Relaxed structures from a DFT study of these cases:
- tetrakis(dimethylamido)hafnium adsorbed on a full inhibitor layer of butylphosphonic acid (bound by BuPO3H2 + OH* → PC4H10O3* + H2O; 5.6 per nm²) on Cu2O(100) with 5.6 bridging OH per nm² (a model of copper's native oxide)
- the reaction [C4H9O3P]H* + Hf(NMe2)4 → [C4H9O3P]Hf(NMe2)3* + HNMe2 (Hf(NMe2)4 = tetrakis(dimethylamido)hafnium) at a full inhibitor layer of butylphosphonic acid (bound by BuPO3H2 + OH* → PC4H10O3* + H2O; 5.6 per nm²) on Cu2O(100) with 5.6 bridging OH per nm² (a model of copper's native oxide)
- the reaction Hf(NMe2)4 → Hf(NMe2)3* + NMe2* (Hf(NMe2)4 = tetrakis(dimethylamido)hafnium) at a full inhibitor layer of butylphosphonic acid (bound by BuPO3H2 + OH* → PC4H10O3* + H2O; 5.6 per nm²) on Cu2O(100) with 5.6 bridging OH per nm² (a model of copper's native oxide)
- tetrakis(dimethylamido)hafnium adsorbed on a full inhibitor layer of butylphosphonic acid (bound by BuPO3H2 + OH* → PC4H10O3* + H2O; 5.6 per nm²), less one molecule per cell, on Cu2O(100) with 5.6 bridging OH per nm² (a model of copper's native oxide)
- the reaction [C4H9O3P]H* + Hf(NMe2)4 → [C4H9O3P]Hf(NMe2)3* + HNMe2 (Hf(NMe2)4 = tetrakis(dimethylamido)hafnium) at a full inhibitor layer of butylphosphonic acid (bound by BuPO3H2 + OH* → PC4H10O3* + H2O; 5.6 per nm²), less one molecule per cell, on Cu2O(100) with 5.6 bridging OH per nm² (a model of copper's native oxide)
- the reaction O-H* + Hf(NMe2)4 → O-Hf(NMe2)3* + HNMe2 (Hf(NMe2)4 = tetrakis(dimethylamido)hafnium) at a full inhibitor layer of butylphosphonic acid (bound by BuPO3H2 + OH* → PC4H10O3* + H2O; 5.6 per nm²), less one molecule per cell, on Cu2O(100) with 5.6 bridging OH per nm² (a model of copper's native oxide)
- the reaction Hf(NMe2)4 → Hf(NMe2)3* + NMe2* (Hf(NMe2)4 = tetrakis(dimethylamido)hafnium) at a full inhibitor layer of butylphosphonic acid (bound by BuPO3H2 + OH* → PC4H10O3* + H2O; 5.6 per nm²), less one molecule per cell, on Cu2O(100) with 5.6 bridging OH per nm² (a model of copper's native oxide)

They can include metastable forms and reference structures, such as a clean host or a free molecule. Learned potentials proposed many of the starting structures, and made any amorphous part.

A slab (C36Cu64H103HfN4O54P7), relaxed in r2SCAN+rVV10 with the first 56 atoms held:
269
Lattice="11.9648 0 0 0 11.9648 0 0 0 35" pbc="T T F"
H 2.984 0.804 6.008
H 8.967 0.816 6.012
H 5.975 3.802 6.002
H 11.955 3.81 6.005
H 2.991 6.791 6.003
H 8.97 6.787 6
H 5.982 9.79 6.003
H 11.963 9.783 6.015
O 5.976 2.989 6.521
O 11.957 2.994 6.521
O 2.989 5.976 6.522
O 8.971 5.975 6.521
O 5.98 8.975 6.521
O 11.962 8.967 6.53
O 2.984 11.954 6.526
O 8.966 11.963 6.525
Cu 1.565 0.014 7.71
Cu 4.402 0.014 7.711
Cu 7.549 0.019 7.712
Cu 10.384 0.017 7.71
Cu 1.411 3.013 7.706
Cu 4.558 3.011 7.706
Cu 7.394 3.013 7.707
Cu 10.54 3.014 7.707
Cu 1.57 6.001 7.707
Cu 4.406 5.999 7.708
Cu 7.552 5.999 7.706
Cu 10.388 6.001 7.708
Cu 1.416 8.988 7.714
Cu 4.563 8.997 7.707
Cu 7.397 8.995 7.708
Cu 10.542 8.988 7.713
O 5.975 0.001 8.656
O 2.984 2.989 8.651
O 8.967 2.991 8.653
O 5.98 5.982 8.652
O 11.962 5.983 8.652
O 2.992 8.972 8.655
O 8.968 8.971 8.656
O 11.957 11.963 8.655
Cu 2.983 1.487 9.713
Cu 5.978 1.505 9.71
Cu 8.969 1.488 9.714
Cu 11.959 1.503 9.708
Cu 2.985 4.491 9.708
Cu 5.98 4.481 9.716
Cu 8.97 4.493 9.71
Cu 11.96 4.482 9.714
Cu 2.989 7.469 9.715
Cu 5.978 7.486 9.708
Cu 8.969 7.469 9.718
Cu 11.961 7.485 9.71
Cu 2.986 10.476 9.71
Cu 5.977 10.463 9.717
Cu 8.969 10.476 9.71
Cu 11.958 10.46 9.715
O 0 2.99 10.774
O 6.019 2.99 10.788
O 3.001 5.977 10.783
O 8.946 5.975 10.78
O 0.036 8.973 10.806
O 5.94 8.972 10.799
O 2.985 11.962 10.791
O 8.932 11.96 10.794
Cu 10.475 2.93 11.846
Cu 1.515 3.023 11.814
Cu 1.511 6.054 11.847
Cu 7.491 2.937 11.887
Cu 4.55 3.013 11.88
Cu 4.464 5.957 11.884
Cu 7.497 5.968 11.899
Cu 10.418 6.036 11.869
Cu 7.435 8.929 11.875
Cu 10.5 8.944 11.88
Cu 4.465 8.951 11.904
Cu 1.491 11.892 11.861
Cu 4.443 11.947 11.904
Cu 7.483 11.922 11.933
Cu 10.407 11.878 11.898
Cu 1.488 8.974 11.961
O 11.953 6.184 12.841
O 8.998 2.854 12.919
O 3.019 3.06 12.871
O 5.977 5.964 12.911
O 8.963 8.866 12.885
O 11.948 11.793 12.89
O 3.007 8.915 13.023
O 5.948 11.934 12.958
Cu 2.837 1.428 13.7
Cu 0.077 4.55 13.714
Cu 8.982 4.551 13.703
Cu 2.772 4.679 13.749
Cu 0 1.448 13.784
Cu 5.998 1.623 13.779
Cu 5.8 7.582 13.777
Cu 8.944 10.493 13.794
Cu 9.074 1.262 13.907
Cu 6.174 4.415 13.898
Cu 8.968 7.304 13.922
Cu 0.073 7.706 13.905
Cu 5.842 10.349 13.875
Cu 3 7.339 14.005
Cu 2.928 10.516 13.962
Cu 0.114 10.355 14.069
O 0.186 3.013 14.744
O 2.787 0.099 15.038
O 6.179 2.971 15.111
O 9.058 5.821 15.149
O 5.747 8.934 15.113
O 2.889 5.891 15.234
O 9.035 11.798 15.189
O 0.21 8.948 15.348
H 11.566 3.105 15.509
O 11.553 5.936 15.658
O 8.219 8.753 15.679
O 8.596 2.622 15.819
O 5.337 5.604 15.84
O 11.518 11.757 15.78
P 10.18 5.666 16.225
P 6.818 8.759 16.248
O 2.631 9.143 16.152
P 7.159 2.637 16.272
P 3.914 5.458 16.327
P 10.125 11.586 16.3
H 1.595 2.258 16.385
H 9.446 3.547 16.364
H 0.494 6.688 16.42
H 9.205 9.573 16.365
P 3.125 0.545 16.496
H 3.996 3.162 16.453
H 6.056 6.666 16.469
P 1.208 8.781 16.532
O 4.311 1.477 16.565
O 3.539 3.994 16.743
H 5.714 1.169 16.766
O 6.746 1.229 16.802
O 10.149 4.21 16.783
H 3.112 10.336 16.837
O 9.856 10.161 16.894
H 0.832 0.837 17.031
O 1.074 7.311 17.011
O 6.503 7.438 17.002
H 6.984 10.971 17.032
C 1.728 1.453 17.118
H 7.229 4.783 17.278
H 10.057 7.771 17.259
O 3.411 11.214 17.313
H 10.147 1.7 17.454
H 3.722 7.445 17.549
C 6.571 10.048 17.45
H 5.492 10.2 17.546
C 6.942 3.788 17.628
C 9.791 6.762 17.586
C 9.822 0.692 17.716
H 8.703 6.754 17.708
C 3.641 6.389 17.829
H 0.875 10.769 17.8
H 8.741 0.729 17.865
H 5.873 3.826 17.854
H 1.078 3.942 17.935
C 0.736 9.705 17.992
H 2.602 6.231 18.117
H 11.636 9.541 18.156
C 1.917 2.057 18.507
H 2.937 2.434 18.612
H 11.881 2.847 18.643
H 8.793 3.294 18.632
C 0.946 3.208 18.739
H 5.616 6.104 18.682
H 8.274 9.609 18.709
H 11.573 6.449 18.77
C 7.193 9.74 18.814
H 11.602 0.261 18.872
C 7.733 3.392 18.877
C 10.488 6.432 18.906
C 10.516 0.24 19.004
C 4.573 6.065 18.996
H 2.624 9.384 19.003
H 7.396 2.41 19.228
H 10.226 5.416 19.221
H 6.795 8.792 19.192
C 1.556 9.249 19.202
H 10.253 11.166 19.228
H 1.786 1.29 19.281
H 4.38 5.045 19.349
H 1.402 8.176 19.358
H 7.275 11.8 19.424
H 7.86 5.404 19.616
H 10.321 8.444 19.638
H 4.464 8.074 19.727
C 6.914 10.846 19.825
H 10.322 2.173 19.923
H 5.83 10.962 19.943
C 7.569 4.417 19.993
C 10.098 7.43 19.992
C 1.151 3.874 20.089
C 4.364 7.061 20.134
H 9.011 7.401 20.139
C 10.146 1.126 20.188
H 2.146 4.325 20.15
H 4.171 2.643 20.302
H 6.511 4.496 20.251
H 0.417 4.664 20.265
H 1.371 11.069 20.328
H 9.072 1.041 20.381
H 3.334 6.985 20.498
C 1.194 9.998 20.476
H 0.12 9.89 20.67
H 1.077 3.157 20.912
H 3.5 0.331 20.983
H 9.444 4.044 21.029
H 6.371 7.034 20.963
H 8.646 10.438 21.061
C 8.372 4.086 21.242
H 11.894 7.221 21.183
C 7.565 10.562 21.172
H 0.038 0.9 21.277
H 5.652 2.476 21.261
C 4.586 2.753 21.315
C 5.337 6.896 21.294
C 10.809 7.178 21.312
C 10.928 0.797 21.451
H 3.062 9.638 21.517
H 4.539 3.817 21.575
H 7.172 9.64 21.61
H 8.082 3.114 21.651
H 5.271 5.902 21.745
H 10.567 6.19 21.709
C 1.988 9.505 21.677
H 10.746 11.735 21.781
H 4.982 0.181 21.937
H 1.811 8.441 21.856
H 7.395 11.371 21.886
C 3.943 0.546 21.969
H 8.216 4.836 22.021
H 1.684 5.794 22.014
H 5.136 7.627 22.08
H 10.534 7.918 22.067
H 10.656 1.467 22.27
N 3.883 1.953 22.292
H 1.716 10.044 22.587
H 11.717 4.29 22.737
H 3.41 11.919 22.716
H 3.195 5.688 22.935
C 2.105 5.616 23.015
H 1.112 1.077 23.426
N 1.711 4.332 23.556
C 0.276 4.24 23.706
H 1.768 6.444 23.66
H 6.197 2.798 23.811
Hf 3.093 2.865 23.942
H 6.527 4.517 24.101
H 11.959 3.299 24.186
H 11.846 5.06 24.326
H 1.423 11.616 24.421
C 1.22 0.732 24.466
C 6.066 3.612 24.528
N 4.662 3.816 24.814
H 0.242 0.867 24.951
N 2.277 1.457 25.141
H 6.634 3.358 25.435
H 4.876 5.854 25.353
C 4.458 4.912 25.741
H 3.391 5.073 25.921
C 2.48 1.016 26.5
H 2.747 11.914 26.542
H 4.937 4.717 26.711
H 3.287 1.583 26.964
H 1.574 1.148 27.11

A slab (C36Cu64H103HfN4O54P7), relaxed in r2SCAN+rVV10 with the first 56 atoms held:
269
Lattice="11.9648 0 0 0 11.9648 0 0 0 35" pbc="T T F"
H 2.984 0.804 6.008
H 8.967 0.816 6.012
H 5.975 3.802 6.002
H 11.955 3.81 6.005
H 2.991 6.791 6.003
H 8.97 6.787 6
H 5.982 9.79 6.003
H 11.963 9.783 6.015
O 5.976 2.989 6.521
O 11.957 2.994 6.521
O 2.989 5.976 6.522
O 8.971 5.975 6.521
O 5.98 8.975 6.521
O 11.962 8.967 6.53
O 2.984 11.954 6.526
O 8.966 11.963 6.525
Cu 1.565 0.014 7.71
Cu 4.402 0.014 7.711
Cu 7.549 0.019 7.712
Cu 10.384 0.017 7.71
Cu 1.411 3.013 7.706
Cu 4.558 3.011 7.706
Cu 7.394 3.013 7.707
Cu 10.54 3.014 7.707
Cu 1.57 6.001 7.707
Cu 4.406 5.999 7.708
Cu 7.552 5.999 7.706
Cu 10.388 6.001 7.708
Cu 1.416 8.988 7.714
Cu 4.563 8.997 7.707
Cu 7.397 8.995 7.708
Cu 10.542 8.988 7.713
O 5.975 0.001 8.656
O 2.984 2.989 8.651
O 8.967 2.991 8.653
O 5.98 5.982 8.652
O 11.962 5.983 8.652
O 2.992 8.972 8.655
O 8.968 8.971 8.656
O 11.957 11.963 8.655
Cu 2.983 1.487 9.713
Cu 5.978 1.505 9.71
Cu 8.969 1.488 9.714
Cu 11.959 1.503 9.708
Cu 2.985 4.491 9.708
Cu 5.98 4.481 9.716
Cu 8.97 4.493 9.71
Cu 11.96 4.482 9.714
Cu 2.989 7.469 9.715
Cu 5.978 7.486 9.708
Cu 8.969 7.469 9.718
Cu 11.961 7.485 9.71
Cu 2.986 10.476 9.71
Cu 5.977 10.463 9.717
Cu 8.969 10.476 9.71
Cu 11.958 10.46 9.715
O 6.022 2.989 10.788
O 11.962 2.99 10.774
O 3.004 5.977 10.783
O 8.931 5.974 10.781
O 0.028 8.973 10.805
O 5.943 8.972 10.799
O 2.99 11.963 10.792
O 8.934 11.959 10.795
Cu 10.471 2.927 11.843
Cu 1.515 3.02 11.809
Cu 1.504 6.059 11.835
Cu 7.491 2.929 11.89
Cu 4.553 3.013 11.88
Cu 4.464 5.956 11.889
Cu 7.486 5.967 11.906
Cu 10.406 6.037 11.865
Cu 7.433 8.925 11.881
Cu 10.493 8.942 11.881
Cu 4.468 8.953 11.902
Cu 1.496 11.895 11.863
Cu 4.451 11.936 11.901
Cu 7.488 11.911 11.936
Cu 10.409 11.876 11.9
Cu 1.482 8.978 11.956
O 11.945 6.191 12.829
O 8.998 2.841 12.921
O 3.019 3.064 12.866
O 5.971 5.961 12.926
O 8.96 8.861 12.893
O 11.953 11.793 12.891
O 3.005 8.924 13.013
O 5.952 11.907 12.96
Cu 2.872 1.436 13.703
Cu 8.972 4.543 13.696
Cu 0.066 4.557 13.701
Cu 2.752 4.693 13.724
Cu 11.963 1.449 13.779
Cu 5.994 1.601 13.772
Cu 5.788 7.584 13.789
Cu 8.945 10.485 13.803
Cu 9.08 1.247 13.912
Cu 6.176 4.402 13.903
Cu 8.946 7.3 13.927
Cu 0.079 7.708 13.901
Cu 5.839 10.331 13.894
Cu 2.999 7.352 13.998
Cu 2.945 10.52 13.959
Cu 0.124 10.357 14.07
O 0.173 3.019 14.73
O 2.843 0.104 15.035
O 6.19 2.945 15.106
O 9.039 5.814 15.145
O 5.727 8.925 15.143
O 2.877 5.904 15.215
O 9.036 11.782 15.199
O 0.225 8.947 15.346
H 11.553 3.113 15.496
O 11.536 5.953 15.645
O 8.195 8.73 15.705
O 8.608 2.599 15.817
O 5.319 5.557 15.838
O 11.517 11.733 15.788
O 2.647 9.128 16.15
P 10.168 5.665 16.215
H 1.59 2.229 16.333
P 7.169 2.601 16.265
P 3.887 5.418 16.299
P 6.795 8.725 16.275
P 10.124 11.562 16.309
H 3.999 3.121 16.449
H 9.45 3.537 16.35
H 0.489 6.693 16.417
H 9.19 9.554 16.378
P 3.141 0.54 16.505
H 6.032 6.624 16.466
P 1.221 8.775 16.53
O 4.326 1.47 16.616
O 3.472 3.946 16.627
H 5.732 1.136 16.773
O 6.764 1.184 16.78
O 10.153 4.205 16.761
H 3.122 10.327 16.833
O 9.853 10.135 16.898
H 0.837 0.814 17.003
O 1.074 7.307 17.01
O 6.477 7.391 17.006
C 1.724 1.444 17.088
H 6.991 10.912 17.134
H 7.194 4.742 17.283
H 10.036 7.761 17.269
O 3.414 11.204 17.315
H 10.147 1.672 17.472
C 6.565 9.981 17.519
C 6.942 3.737 17.631
C 9.783 6.747 17.589
H 3.705 7.366 17.596
H 5.49 10.147 17.633
C 9.824 0.663 17.731
H 8.698 6.726 17.731
C 3.604 6.301 17.829
H 0.882 10.768 17.787
H 8.743 0.698 17.879
H 5.876 3.745 17.875
H 0.987 3.934 17.853
C 0.764 9.704 17.99
H 2.558 6.145 18.091
H 11.669 9.526 18.178
C 1.884 2.084 18.462
H 2.892 2.491 18.567
H 11.823 2.811 18.569
H 8.827 3.304 18.594
C 0.874 3.208 18.667
H 5.557 6.015 18.727
H 11.595 6.416 18.719
H 8.271 9.406 18.716
H 11.603 0.233 18.891
C 7.77 3.359 18.863
C 10.514 6.402 18.887
C 7.203 9.598 18.858
C 10.516 0.201 19.017
C 4.505 5.913 19
H 2.68 9.393 18.951
H 7.479 2.362 19.21
H 10.255 5.384 19.193
H 6.761 8.662 19.217
C 1.618 9.274 19.188
H 10.259 11.122 19.225
H 1.767 1.331 19.251
H 4.34 4.862 19.266
H 1.46 8.208 19.381
H 7.436 11.623 19.535
H 7.773 5.376 19.598
H 10.352 8.406 19.642
H 4.325 7.847 19.907
C 7.031 10.679 19.917
H 10.327 2.116 19.977
C 1.042 3.896 20.012
C 7.595 4.368 19.992
C 10.166 7.386 20
H 1.995 4.432 20.062
H 5.963 10.858 20.089
C 10.131 1.066 20.213
H 5.132 2.438 20.167
H 0.25 4.623 20.198
C 4.218 6.799 20.209
H 9.091 7.335 20.209
H 1.449 11.137 20.24
H 6.555 4.355 20.33
H 9.051 0.992 20.378
C 1.302 10.07 20.446
H 3.169 6.678 20.505
H 3.962 1.184 20.591
H 3.504 2.891 20.712
H 0.242 9.951 20.695
H 1.034 3.175 20.833
C 4.321 2.188 20.872
H 9.566 4.115 20.874
H 8.783 10.096 21.047
H 6.175 6.696 21.142
H 0.068 7.22 21.087
C 8.516 4.116 21.177
C 7.722 10.298 21.219
C 10.959 7.143 21.277
H 11.948 0.826 21.377
C 5.127 6.521 21.399
H 3.223 9.832 21.425
C 10.868 0.695 21.492
H 8.311 3.147 21.641
H 7.281 9.392 21.646
C 2.164 9.656 21.631
H 5.043 5.483 21.737
H 10.767 6.145 21.681
H 10.689 11.617 21.767
H 6.702 1.486 21.853
H 8.391 4.886 21.941
H 2.045 8.591 21.851
H 7.651 11.089 21.968
H 10.705 7.87 22.052
N 4.761 2.239 22.244
H 4.879 7.166 22.245
H 5.506 0.254 22.284
H 10.545 1.321 22.326
H 1.441 5.544 22.252
C 5.825 1.288 22.49
H 1.901 10.212 22.533
H 0.126 3.516 22.873
H 2.997 5.813 23.053
C 2.005 5.371 23.18
H 6.162 1.327 23.533
N 2.103 3.957 23.486
H 2.771 0.498 23.59
H 6.907 4.091 23.628
C 0.797 3.383 23.734
H 0.872 2.312 23.935
Hf 3.904 3.083 23.895
H 6.629 5.802 23.986
H 1.49 5.928 23.979
C 6.526 4.78 24.383
H 0.305 3.852 24.601
C 2.976 0.373 24.661
N 5.153 4.465 24.7
H 3.63 11.458 24.762
H 2.02 0.131 25.151
N 3.582 1.568 25.212
H 7.175 4.709 25.269
H 4.633 6.404 25.384
C 4.601 5.352 25.705
H 3.553 5.105 25.909
C 3.896 1.427 26.613
H 5.148 5.281 26.657
H 4.597 0.597 26.791
H 4.357 2.34 26.996
H 2.998 1.223 27.214

A slab (C36Cu64H103HfN4O54P7), relaxed in r2SCAN+rVV10 with the first 56 atoms held:
269
Lattice="11.9648 0 0 0 11.9648 0 0 0 35" pbc="T T F"
H 2.984 0.804 6.008
H 8.967 0.816 6.012
H 5.975 3.802 6.002
H 11.955 3.81 6.005
H 2.991 6.791 6.003
H 8.97 6.787 6
H 5.982 9.79 6.003
H 11.963 9.783 6.015
O 5.976 2.989 6.521
O 11.957 2.994 6.521
O 2.989 5.976 6.522
O 8.971 5.975 6.521
O 5.98 8.975 6.521
O 11.962 8.967 6.53
O 2.984 11.954 6.526
O 8.966 11.963 6.525
Cu 1.565 0.014 7.71
Cu 4.402 0.014 7.711
Cu 7.549 0.019 7.712
Cu 10.384 0.017 7.71
Cu 1.411 3.013 7.706
Cu 4.558 3.011 7.706
Cu 7.394 3.013 7.707
Cu 10.54 3.014 7.707
Cu 1.57 6.001 7.707
Cu 4.406 5.999 7.708
Cu 7.552 5.999 7.706
Cu 10.388 6.001 7.708
Cu 1.416 8.988 7.714
Cu 4.563 8.997 7.707
Cu 7.397 8.995 7.708
Cu 10.542 8.988 7.713
O 5.975 0.001 8.656
O 2.984 2.989 8.651
O 8.967 2.991 8.653
O 5.98 5.982 8.652
O 11.962 5.983 8.652
O 2.992 8.972 8.655
O 8.968 8.971 8.656
O 11.957 11.963 8.655
Cu 2.983 1.487 9.713
Cu 5.978 1.505 9.71
Cu 8.969 1.488 9.714
Cu 11.959 1.503 9.708
Cu 2.985 4.491 9.708
Cu 5.98 4.481 9.716
Cu 8.97 4.493 9.71
Cu 11.96 4.482 9.714
Cu 2.989 7.469 9.715
Cu 5.978 7.486 9.708
Cu 8.969 7.469 9.718
Cu 11.961 7.485 9.71
Cu 2.986 10.476 9.71
Cu 5.977 10.463 9.717
Cu 8.969 10.476 9.71
Cu 11.958 10.46 9.715
O 6.011 2.989 10.788
O 11.957 2.99 10.774
O 3.001 5.977 10.784
O 8.952 5.975 10.78
O 0.046 8.974 10.808
O 5.926 8.972 10.799
O 2.984 11.963 10.793
O 8.934 11.96 10.794
Cu 10.468 2.936 11.845
Cu 1.504 3.031 11.815
Cu 7.484 2.939 11.886
Cu 4.542 3.022 11.88
Cu 4.465 5.957 11.882
Cu 7.5 5.971 11.894
Cu 10.424 6.042 11.87
Cu 1.513 6.06 11.85
Cu 7.428 8.934 11.867
Cu 4.453 8.964 11.909
Cu 10.503 8.952 11.874
Cu 1.497 11.906 11.871
Cu 7.484 11.929 11.931
Cu 10.41 11.885 11.899
Cu 4.441 11.955 11.907
Cu 1.492 8.987 11.971
O 11.957 6.195 12.845
O 8.99 2.862 12.917
O 3.009 3.081 12.869
O 5.979 5.96 12.904
O 8.96 8.879 12.871
O 11.95 11.811 12.894
O 3.005 8.947 13.044
O 5.948 11.946 12.956
Cu 2.86 1.461 13.723
Cu 0.078 4.56 13.715
Cu 8.985 4.555 13.703
Cu 0.003 1.465 13.785
Cu 5.98 1.633 13.779
Cu 2.783 4.686 13.77
Cu 5.793 7.578 13.763
Cu 8.943 10.503 13.785
Cu 9.072 1.271 13.906
Cu 6.162 4.417 13.9
Cu 8.977 7.319 13.911
Cu 0.07 7.721 13.904
Cu 5.835 10.356 13.862
Cu 3.005 7.361 14.011
Cu 2.933 10.547 13.992
Cu 0.113 10.371 14.066
O 0.189 3.026 14.749
O 2.819 0.141 15.067
O 6.166 2.978 15.114
O 9.07 5.834 15.135
O 5.743 8.933 15.09
O 2.893 5.91 15.238
O 9.03 11.804 15.183
O 0.204 8.964 15.346
H 11.565 3.119 15.511
O 11.563 5.942 15.657
O 8.215 8.761 15.659
O 8.588 2.627 15.811
O 11.511 11.766 15.786
O 5.335 5.609 15.855
P 10.187 5.675 16.216
P 6.814 8.77 16.227
O 2.619 9.186 16.158
P 7.153 2.649 16.271
P 3.91 5.483 16.343
P 10.115 11.59 16.299
H 1.601 2.324 16.423
H 9.444 3.556 16.353
H 0.502 6.705 16.415
H 9.198 9.576 16.352
P 3.112 0.587 16.535
H 3.977 3.187 16.517
H 6.056 6.678 16.471
P 1.2 8.805 16.533
O 4.297 1.518 16.642
H 5.703 1.197 16.8
O 6.736 1.244 16.808
O 3.517 4.03 16.777
O 10.149 4.217 16.769
O 9.847 10.162 16.885
H 3.085 10.38 16.869
H 0.804 0.887 16.996
O 1.08 7.331 17.003
O 6.503 7.457 16.995
H 6.961 10.996 16.971
C 1.701 1.493 17.132
H 10.064 7.78 17.248
H 7.245 4.797 17.27
C 6.55 10.08 17.403
O 3.374 11.253 17.356
H 10.133 1.697 17.468
H 3.741 7.491 17.539
H 5.467 10.226 17.478
C 6.95 3.805 17.623
C 9.795 6.772 17.575
C 9.799 0.689 17.718
H 8.706 6.768 17.693
C 3.65 6.44 17.833
H 0.851 10.783 17.813
H 8.716 0.73 17.851
H 5.883 3.855 17.855
C 0.716 9.717 17.996
H 1.104 3.991 18.067
H 2.612 6.295 18.13
H 11.616 9.548 18.154
C 1.847 2.042 18.55
H 11.826 2.883 18.594
H 8.8 3.295 18.625
H 2.87 2.391 18.719
H 5.628 6.113 18.668
H 8.231 9.71 18.714
C 0.889 3.201 18.797
H 11.572 6.451 18.767
C 7.144 9.815 18.788
H 11.558 0.232 18.897
C 7.742 3.405 18.871
C 10.485 6.443 18.898
C 10.47 0.218 19.011
C 4.589 6.118 18.997
H 2.6 9.387 19.013
H 7.395 2.427 19.224
H 10.216 5.43 19.217
H 6.761 8.864 19.175
C 1.531 9.256 19.208
H 10.194 11.144 19.218
H 1.667 1.246 19.283
H 4.366 5.116 19.382
H 1.372 8.183 19.363
H 7.167 11.886 19.359
H 7.896 5.415 19.607
H 10.339 8.459 19.623
H 4.544 8.15 19.679
C 6.803 10.935 19.764
H 5.713 11.037 19.828
H 10.323 2.135 19.973
C 7.585 4.434 19.983
C 10.096 7.45 19.977
C 4.433 7.149 20.113
H 9.007 7.436 20.11
C 10.088 1.091 20.202
C 1.007 3.746 20.211
H 6.525 4.532 20.226
H 9.003 1.05 20.347
H 4.462 2.758 20.253
H 1.348 11.075 20.336
H 2.03 4.079 20.413
H 0.339 4.594 20.377
H 3.412 7.105 20.507
C 1.167 10.004 20.483
H 3.365 0.541 20.702
H 0.093 9.898 20.673
H 6.461 7.135 20.888
H 0.771 2.982 20.957
H 9.44 4.038 21.046
H 8.477 10.562 21.088
C 7.392 10.688 21.145
H 5.801 2.166 21.248
C 8.366 4.093 21.243
C 5.438 6.986 21.245
H 11.873 7.204 21.191
C 4.825 2.68 21.29
C 10.786 7.189 21.307
H 11.88 0.733 21.363
C 10.795 0.688 21.486
H 3.032 9.651 21.534
H 8.058 3.126 21.65
H 6.979 9.778 21.59
C 3.711 0.617 21.745
H 5.012 3.696 21.655
H 5.395 5.986 21.687
H 10.513 6.209 21.706
C 1.958 9.508 21.685
H 4.649 0.042 21.81
H 7.189 11.516 21.828
H 10.544 11.629 21.779
H 1.788 8.441 21.852
H 8.209 4.847 22.019
H 1.781 5.838 21.957
H 5.251 7.706 22.045
H 10.521 7.94 22.054
N 3.897 1.991 22.155
H 10.523 1.349 22.313
H 2.977 0.119 22.38
H 3.414 5.527 22.562
H 1.675 10.034 22.599
C 2.368 5.641 22.866
H 11.823 4.652 23.067
H 0.952 1.529 23.343
H 2.311 6.545 23.495
N 1.906 4.468 23.575
Hf 3.182 2.894 23.853
C 0.515 4.588 23.949
H 6.083 2.124 24.073
H 6.86 3.716 24.121
H 1.133 11.9 24.081
C 1.087 1.012 24.306
H 0.197 3.73 24.544
H 0.336 5.494 24.549
C 6.141 3.059 24.637
N 4.834 3.678 24.742
H 0.171 1.192 24.89
H 5.591 5.647 24.922
N 2.276 1.487 24.983
C 4.906 4.951 25.431
H 3.921 5.42 25.477
H 6.564 2.83 25.626
H 2.614 11.717 26.137
C 2.499 0.84 26.252
H 5.272 4.833 26.462
H 3.405 1.229 26.719
H 1.661 1.006 26.944
